Crystal record: BaMgLaBiO5 (Imm2)

BaMgLaBiO5 was built from BaMgLa2O5 (Immm; itself a constructed crystal) by replacing 50% of the La by Bi in an ordered pattern.

We optimised the atoms and lattice with plane-wave HSE06 in VASP, keeping the symmetry. For comparison we relaxed it with r2SCAN (VASP) and the machine-learned potential MACE-MPA-0.

Computing times, on virtual CPUs of a shared Intel Xeon server
Method | k-points | One run
HSE06 (VASP) | 4×4×4 | 13 min on 16 CPUs
r2SCAN (VASP) | 7×7×7 | 2.8 min on 4 CPUs
TPSS (VASP) | 7×7×7 | 61 min on 1 CPU
CAM-B3LYP (VASP) | 4×4×4 | 6.5 min on 16 CPUs
MACE-MPA-0 | n/a | under 1 s on 1 CPU
One run is the wall time to compute the 9-atom cell from scratch, at fixed geometry with those k-points, plus any analysis of its bands, orbitals and charges, which differs between methods. Semilocal runs correct the energies, forces and stresses of HSE06 (VASP) for a coarse k-mesh, and a single run's time leaves them out.

A machine-learned potential finds that this structure, once disturbed, distorts and gains at least 10 meV per atom. Spin-orbit coupling is left out of the properties listed below, though the crystal holds Bi. The HSE06 k-mesh is coarse, which can put its gap about 0.05 eV off.

The crystal is orthorhombic (Imm2). Its primitive cell in POSCAR format:
BaMgLaBiO5
1.0
-3.8532 0 0
0 5.9743 0
1.9266 -2.9872 -5.9116
O Mg Ba Bi La
5 1 1 1 1
Direct
0.0019 0.5019 0.0039
0.6406 0.8814 0.2813
0.3582 0.1159 0.7164
0.6406 0.3999 0.2813
0.3582 0.6004 0.7164
0.5046 0.5046 0.0092
0.9968 0.9968 0.9936
0.2032 0.7032 0.4065
0.7957 0.2957 0.5914

La has 7 O at 2.40 to 2.52 Å.

Band gap (eV): HSE06 gives 3.61, r2SCAN gives 2.84
Formation energy (eV/atom): HSE06 gives −2.498, r2SCAN gives −2.691, MACE-MPA-0 gives −2.568
Volume per atom (Å³): HSE06 gives 15.12, r2SCAN gives 15.19, MACE-MPA-0 gives 15.70
Harmonic-mean electron mass (m_e): r2SCAN gives 1.115
Harmonic-mean hole mass (m_e): r2SCAN gives 1.73

In HSE06 the gap is indirect; the conduction edge is mainly Ba d and La d. CAM-B3LYP typically makes a semiconductor's gap 2.5 eV too wide. The hybrid CAM-B3LYP in the program VASP disagrees on the band gap, giving 6.64 eV.

At 0 K, PBEsol in the program VASP finds almost no stiffness against one strain.